Relaxed point defects in CaSn2O3 (Pnma)

Each is one defect in a periodic cell, named by the atoms that it adds and removes. Nearby atoms may have rearranged, and its site needn't be the most stable one. Unless it was free, the lattice is the bulk crystal's, which may come from another functional.

Na in place of one Sn atom (Ca16NaO48Sn31, charge -1), loosely relaxed in r2SCAN+rVV10:
96
Lattice="11.4435 0 0 5.7217 0 -10.7741 0 13.9427 0" pbc="T T T"
Sn 12.838 8.432 -10.717
Sn 12.805 12.503 -10.687
Ca 6.98 3.514 -10.637
Ca 12.701 3.47 -10.613
O 12.49 10.462 -10.073
O 8.472 5.089 -9.666
O 14.234 1.987 -9.63
O 8.519 2.075 -9.625
O 14.219 4.974 -9.643
O 6.324 11.407 -9.626
O 11.364 1.988 -9.296
O 5.642 2.051 -9.291
O 5.654 5.044 -9.323
O 11.366 4.99 -9.299
O 15.343 10.314 -8.69
O 9.601 10.444 -8.699
Ca 9.852 3.51 -8.322
Ca 15.56 3.508 -8.315
Sn 4.404 12.373 -8.207
Sn 7.216 1.408 -8.142
Sn 12.94 1.399 -8.105
Sn 7.201 5.515 -8.056
Sn 12.937 5.551 -8.102
Sn 9.929 8.404 -8.073
Sn 9.959 12.488 -8.056
Sn 15.673 8.32 -8.044
Ca 13.078 10.427 -7.839
Ca 7.306 10.497 -7.837
O 7.512 3.491 -7.479
O 13.226 3.486 -7.494
O 5.821 8.929 -6.89
O 11.518 8.928 -6.884
O 5.785 11.931 -6.756
O 11.519 11.915 -6.849
O 14.4 11.898 -6.571
O 8.677 8.94 -6.515
O 14.387 8.886 -6.507
O 8.665 11.946 -6.507
O 4.668 3.507 -6.072
O 10.355 3.481 -6.074
Sn 4.373 1.421 -5.477
Sn 10.061 1.406 -5.461
Ca 4.444 10.43 -5.537
Ca 10.192 10.433 -5.529
Sn 10.069 5.541 -5.44
Sn 4.377 5.559 -5.414
Ca 12.703 3.475 -5.258
Sn 7.099 8.368 -5.332
Sn 12.797 8.358 -5.321
Sn 12.878 12.429 -5.326
Sn 7.109 12.454 -5.263
Ca 6.989 3.475 -5.216
O 6.813 10.397 -4.686
O 12.533 10.379 -4.666
O 2.798 2.003 -4.304
O 8.506 1.976 -4.244
O 2.789 4.973 -4.246
O 8.514 4.966 -4.235
O 5.655 1.975 -3.919
O 11.375 1.969 -3.949
O 5.657 4.972 -3.884
O 11.372 4.961 -3.922
O 3.948 10.549 -3.293
O 9.628 10.526 -3.31
Ca 4.133 3.462 -2.938
Ca 9.853 3.456 -2.938
Sn 1.519 1.382 -2.783
Sn 7.215 1.402 -2.707
Sn 1.492 5.506 -2.726
Sn 7.234 5.549 -2.695
Sn 4.264 8.46 -2.713
Sn 9.932 12.551 -2.688
Sn 9.987 8.469 -2.644
Sn 4.167 12.549 -2.593
Ca 7.334 10.486 -2.434
Ca 1.606 10.363 -2.318
O 1.783 3.451 -2.116
O 7.514 3.472 -2.087
O 11.546 12.017 -1.564
O 5.865 8.95 -1.509
O 11.477 8.978 -1.408
O 5.783 11.972 -1.448
O 3.031 8.876 -1.181
O 8.664 9.005 -1.123
O 8.674 11.987 -1.107
O 2.893 11.938 -1.032
O 4.639 3.494 -0.679
O 10.362 3.505 -0.682
Na 1.449 7.642 -0.389
Ca 4.417 10.398 -0.177
Sn 4.386 5.561 -0.076
Sn 10.038 5.553 -0.085
Ca 10.296 10.491 -0.149
Sn 1.295 12.908 -0.074
Sn 4.332 1.435 -0.049
Sn 10.089 1.428 -0.045

Na in place of one Sn atom (Ca16NaO48Sn31, charge +1), loosely relaxed in r2SCAN+rVV10:
96
Lattice="11.4435 0 0 5.7217 0 -10.7741 0 13.9427 0" pbc="T T T"
Sn 10.114 1.379 -10.664
Sn 15.817 5.424 -10.742
Sn 10.131 5.521 -10.711
Sn 15.894 1.304 -10.544
Ca 12.738 3.429 -10.477
Ca 7.028 3.424 -10.42
O 12.456 10.495 -10.216
O 6.359 11.993 -9.815
O 8.519 1.908 -9.461
O 14.274 1.925 -9.494
O 14.265 4.929 -9.53
O 8.524 4.995 -9.516
O 5.688 4.967 -9.186
O 11.406 4.967 -9.167
O 11.404 1.944 -9.142
O 5.701 1.954 -9.032
O 9.524 10.505 -8.871
O 15.43 10.475 -8.831
Sn 9.872 8.458 -8.252
Ca 9.907 3.474 -8.171
Sn 15.674 8.421 -8.241
Sn 9.908 12.521 -8.171
Sn 15.709 12.538 -8.213
Ca 15.594 3.476 -8.149
Ca 7.227 10.642 -8.051
Sn 12.977 1.372 -7.95
Sn 12.986 5.538 -7.996
Ca 13.037 10.466 -7.986
Sn 7.246 5.517 -7.948
Sn 7.284 1.43 -7.841
O 13.267 3.461 -7.375
O 7.577 3.498 -7.317
O 11.481 8.939 -7.072
O 5.813 8.995 -7.082
O 11.476 11.933 -6.986
O 5.734 12.016 -6.889
O 14.367 8.929 -6.713
O 8.62 9 -6.709
O 14.347 11.927 -6.662
O 8.61 11.961 -6.635
O 4.695 3.446 -5.901
O 10.433 3.401 -5.902
Ca 4.42 10.443 -5.683
Ca 10.151 10.417 -5.693
Sn 12.78 8.337 -5.53
Sn 7.069 8.407 -5.513
Sn 12.8 12.428 -5.434
Sn 7.068 12.475 -5.374
Sn 10.103 1.333 -5.309
Sn 4.454 1.365 -5.33
Sn 4.39 5.534 -5.282
Sn 10.135 5.498 -5.296
Ca 12.755 3.425 -5.14
Ca 7.039 3.479 -5.057
O 6.74 10.428 -4.825
O 12.488 10.364 -4.843
O 2.855 1.945 -4.124
O 8.564 1.96 -4.103
O 2.839 4.9 -4.065
O 8.576 4.953 -4.091
O 5.714 1.938 -3.767
O 11.433 4.879 -3.765
O 5.702 4.98 -3.763
O 11.424 1.867 -3.72
O 9.544 10.515 -3.476
O 3.907 10.612 -3.426
Sn 9.763 12.531 -2.93
Ca 4.244 3.438 -2.776
Ca 9.882 3.418 -2.779
Sn 4.229 8.488 -2.833
Sn 4.158 12.592 -2.773
Sn 1.6 1.38 -2.653
Sn 9.946 8.483 -2.72
Sn 7.282 1.404 -2.564
Sn 1.538 5.385 -2.561
Sn 7.281 5.552 -2.572
Ca 7.252 10.479 -2.566
Ca 1.558 10.323 -2.533
O 7.542 3.472 -1.953
O 1.86 3.284 -1.893
O 11.448 11.993 -1.868
O 5.804 8.965 -1.612
O 5.715 12.012 -1.579
O 11.429 9.036 -1.482
O 2.975 8.936 -1.329
O 8.606 12.027 -1.274
O 8.618 9.046 -1.227
O 2.803 12.044 -1.219
Sn 1.162 13.048 -0.627
O 10.444 3.299 -0.526
O 4.677 3.434 -0.509
Na 1.417 7.711 -0.438
Ca 4.373 10.453 -0.325
Ca 10.207 10.587 -0.301
Sn 7.068 8.44 -0.05
Sn 7.029 12.537 -0.042

Na in place of one Sn atom (Ca16NaO48Sn31, atomic moments summing to 0.8 μB), loosely relaxed in r2SCAN+rVV10:
96
Lattice="11.4435 0 0 5.7217 0 -10.7741 0 13.9427 0" pbc="T T T"
Sn 15.823 1.381 -10.77
Sn 12.837 8.435 -10.706
Sn 12.797 12.511 -10.674
Ca 6.99 3.47 -10.621
Ca 12.705 3.452 -10.619
O 12.496 10.471 -10.065
O 14.227 4.96 -9.664
O 8.476 5.055 -9.681
O 8.506 2 -9.596
O 14.239 1.967 -9.625
O 6.348 11.662 -9.647
O 11.373 1.976 -9.286
O 5.656 5.011 -9.343
O 11.369 4.982 -9.314
O 5.657 2.01 -9.247
O 15.406 10.381 -8.677
O 9.578 10.469 -8.713
Ca 9.865 3.502 -8.322
Ca 15.558 3.503 -8.31
Sn 12.945 1.394 -8.092
Sn 7.203 5.532 -8.087
Sn 12.944 5.555 -8.125
Sn 9.916 8.42 -8.092
Sn 15.692 8.351 -8.063
Sn 4.348 12.456 -8.135
Sn 7.222 1.454 -8.044
Sn 9.951 12.501 -8.048
Ca 7.284 10.552 -7.864
Ca 13.079 10.438 -7.834
O 7.528 3.516 -7.467
O 13.229 3.486 -7.506
O 11.512 8.931 -6.901
O 5.831 8.955 -6.902
O 11.509 11.915 -6.845
O 5.773 11.961 -6.742
O 14.39 8.894 -6.531
O 8.664 8.964 -6.54
O 8.652 11.949 -6.505
O 14.386 11.909 -6.539
O 10.369 3.435 -6.067
O 4.669 3.476 -6.067
Sn 4.391 1.399 -5.475
Sn 10.07 1.37 -5.451
Ca 4.445 10.427 -5.539
Ca 10.183 10.421 -5.535
Sn 4.375 5.537 -5.421
Sn 10.085 5.508 -5.445
Sn 12.798 8.339 -5.354
Ca 12.717 3.444 -5.271
Sn 7.103 8.374 -5.348
Sn 12.848 12.419 -5.307
Ca 7.002 3.475 -5.2
Sn 7.108 12.448 -5.244
O 6.807 10.398 -4.679
O 12.53 10.36 -4.679
O 2.806 1.96 -4.284
O 8.52 1.96 -4.24
O 2.8 4.935 -4.237
O 8.533 4.96 -4.233
O 11.389 1.929 -3.921
O 5.667 1.953 -3.917
O 11.389 4.924 -3.925
O 5.665 4.966 -3.895
O 9.612 10.543 -3.315
O 3.958 10.57 -3.287
Ca 4.162 3.442 -2.934
Ca 9.855 3.435 -2.936
Sn 1.533 1.358 -2.781
Sn 7.229 1.393 -2.703
Sn 1.502 5.456 -2.723
Sn 7.241 5.55 -2.703
Sn 4.275 8.463 -2.715
Sn 9.869 12.561 -2.721
Sn 9.986 8.486 -2.625
Sn 4.2 12.565 -2.628
Ca 1.606 10.329 -2.36
Ca 7.318 10.483 -2.424
O 1.797 3.375 -2.1
O 7.512 3.469 -2.096
O 11.521 11.991 -1.641
O 5.855 8.955 -1.49
O 11.47 9.001 -1.377
O 5.769 11.98 -1.434
O 3.025 8.888 -1.197
O 8.664 9.024 -1.109
O 2.881 11.969 -1.07
O 8.662 12.002 -1.107
O 10.377 3.42 -0.677
O 4.633 3.458 -0.668
Na 1.451 7.635 -0.401
Sn 1.268 12.936 -0.292
Ca 4.417 10.406 -0.178
Sn 4.384 5.538 -0.091
Sn 10.048 5.501 -0.112
Ca 10.273 10.528 -0.142
Sn 4.348 1.411 -0.025
